Relaxed crystal structures

PtBe5 (P63mc), relaxed in r2SCAN:
{"group": "P6_3mc", "cell": {"a": 4.231, "c": 6.837}, "sites": [["Pt", "2b", "1/3", "2/3", 0.0625], ["Be", "2b", "1/3", "2/3", 0.4454], ["Be", "2a", 0, 0, 0.0032], ["Be", "6c", 0.833, 0.167, 0.2529]]}
